Relaxed surfaces of BaSbReO7 (R-3)

Miller indices refer to the conventional cell with roughly a = 5.3 Å, c = 37.2 Å. A slab's termination, or an adsorbate's site, needn't be the most stable one. Unless it was free, the lattice is the bulk crystal's, which may come from another functional.

A (11-23) slab (8 Ba, 56 O, 8 Re and 8 Sb atoms), relaxed in r2SCAN with the first 32 atoms held:
80
Lattice="9.351 0 0 -1.5585 12.6349 0 0 0 28.1889" pbc="T T F"
O 3.094 6.228 11.89
O 3.122 9.382 11.929
Ba 7.793 7.51 12.16
O 2.318 2.082 12.339
O 7.011 2.074 12.378
Sb 1.559 10.319 12.774
Sb 4.676 10.337 12.778
O 0.782 5.947 13.174
O 5.475 5.939 13.212
Ba 0 0.511 13.392
O 3.112 11.274 13.623
O 4.698 1.793 13.662
Re 3.117 2.452 13.817
O 0 3.283 13.999
O 0.24 11.187 14.021
O 5.999 11.185 14.029
O 3.117 4.161 14.19
O 1.318 8.892 14.168
O 4.911 8.894 14.159
Re 0 4.992 14.372
O 7.77 5.651 14.527
O 7.798 8.805 14.566
Ba 3.117 6.934 14.797
O 2.335 1.497 15.015
O 6.993 1.506 14.976
Sb 6.234 9.742 15.411
Sb 0 9.761 15.415
O 0.799 5.362 15.85
O 5.457 5.371 15.811
Ba 3.117 12.569 16.029
O 0.023 1.216 16.299
O 7.787 10.697 16.26
O -0.486 6.37 7.198
O 2.059 6.392 8.432
Re 0.358 5.998 8.631
O 1.282 10.384 8.895
O 4.988 10.478 8.882
O 0.125 4.339 9.014
Ba 3.169 8.654 9.28
O 7.792 9.643 9.487
O 6.808 2.562 9.717
O -0.242 6.981 9.934
Sb -0.014 10.656 10.176
Sb 6.279 10.691 10.176
O 5.457 6.452 10.457
O 7.815 11.863 10.724
Ba 4.794 1.065 11.003
O -0.006 2.291 11.009
Re 7.775 2.971 11.1
O 4.609 3.853 11.413
O 1.232 11.736 11.407
O 5.05 11.762 11.431
O 7.758 4.663 11.521
O 0.251 9.372 11.631
O 5.959 9.373 11.6
Re 4.673 5.57 11.722
Re 7.795 1.875 16.467
O 1.307 10.708 16.558
O 4.95 10.706 16.589
O 4.71 2.781 16.668
O 7.859 3.592 16.776
O 0.326 8.343 16.782
O 5.86 8.317 16.758
Re 4.693 4.473 17.089
O 3.123 5.154 17.179
Ba 7.674 6.379 17.186
O 3.095 8.217 17.465
O 7.012 0.992 17.732
Sb 1.572 9.424 18.012
Sb 4.63 9.388 18.013
O 3.359 0.464 18.255
O 5.66 4.882 18.472
O 3.118 10.437 18.702
Ba 7.74 11.426 18.909
O 2.992 3.106 19.175
O 5.922 9.601 19.307
O 0.276 9.695 19.294
Re 2.759 1.446 19.558
O 1.058 1.053 19.757
O 3.603 1.074 20.991

A (11-26) slab (10 Ba, 70 O, 10 Re and 10 Sb atoms), relaxed in r2SCAN with the first 44 atoms held:
100
Lattice="9.351 0 0 3.117 13.4722 0 0 0 29.7771" pbc="T T F"
O 9.351 3.079 12.235
Sb 4.676 10.236 12.419
Sb 10.91 10.218 12.412
O 3.117 3.902 12.595
O 6.993 1.144 12.846
O 2.335 1.129 12.882
Re 9.351 4.682 12.936
O 7.77 5.298 13.217
O 3.112 10.989 13.431
O 4.911 8.55 13.491
O 10.669 8.546 13.5
Ba 7.793 12.87 13.571
Ba 3.117 6.503 13.733
O 5.999 10.822 13.812
O 9.591 10.826 13.804
O 7.798 8.383 13.873
O 9.374 0.602 14.087
Re 7.793 1.218 14.368
O 5.457 4.771 14.422
O 10.15 4.756 14.457
O 4.676 1.998 14.709
Sb 6.234 9.136 14.885
Sb 9.351 9.154 14.892
O 7.793 2.821 15.068
O 2.318 0.063 15.32
O 7.011 0.047 15.355
Re 4.676 3.6 15.409
O 3.094 4.216 15.69
O 7.787 9.907 15.904
O 5.994 7.465 15.973
O 9.586 7.468 15.965
Ba 3.117 11.788 16.044
Ba 7.793 5.421 16.206
O 3.122 7.301 16.346
O 4.916 9.744 16.277
O 10.675 9.74 16.286
O 7.815 12.992 16.56
Re 3.117 0.136 16.841
O 5.475 3.674 16.931
O 10.133 3.689 16.895
O 9.351 0.916 17.182
Sb 4.676 8.072 17.366
Sb 10.91 8.055 17.358
O 3.117 1.739 17.542
O 6.673 3.549 7.754
O 9.409 3.436 8.314
Ba 4.954 1.224 8.877
O 9.749 12.693 8.868
O 5.986 12.873 8.949
Re 7.857 3.544 9.006
O 5.625 6.565 8.963
O 7.777 10.485 9.122
O 2.939 6.203 9.693
O 4.658 3.979 9.778
O 7.538 2.075 9.911
O 7.772 4.952 10.033
Re 4.542 5.711 9.994
Sb 9.299 11.347 10.062
Sb 6.313 11.434 10.073
O 2.196 2.271 10.38
O 9.6 9.631 10.993
O 5.975 9.69 10.985
O 7.832 12.163 11.11
Ba 9.339 0.444 11.151
Ba 7.577 7.524 11.22
O 3.125 9.478 11.427
O 4.916 11.947 11.409
O 10.683 11.912 11.399
O 4.655 1.692 11.542
O 4.993 6.173 11.624
Re 3.072 2.318 11.865
O 10.133 5.831 11.911
Re 9.396 2.501 17.912
O 5.452 12.459 17.866
O 7.813 3.126 18.235
O 10.592 12.118 18.153
O 3.109 8.813 18.35
O 10.669 6.343 18.368
O 4.902 6.378 18.378
Ba 3.129 4.374 18.626
Ba 8.008 10.766 18.557
O 7.754 6.127 18.667
O 9.61 8.601 18.792
O 5.986 8.659 18.784
O 0.921 2.547 19.397
Sb 6.286 6.944 19.715
Sb 9.272 6.857 19.704
O 7.813 13.338 19.744
Re 11.043 12.579 19.783
O 4.93 2.744 19.866
O 7.81 0.84 19.999
O 3.295 12.087 20.085
O 7.808 7.806 20.655
Re 4.612 1.274 20.771
O 9.599 5.418 20.828
O 9.96 11.726 20.814
Ba 7.514 3.594 20.9
O 5.837 5.598 20.909
O 3.059 1.383 21.463
O 5.795 1.269 22.023
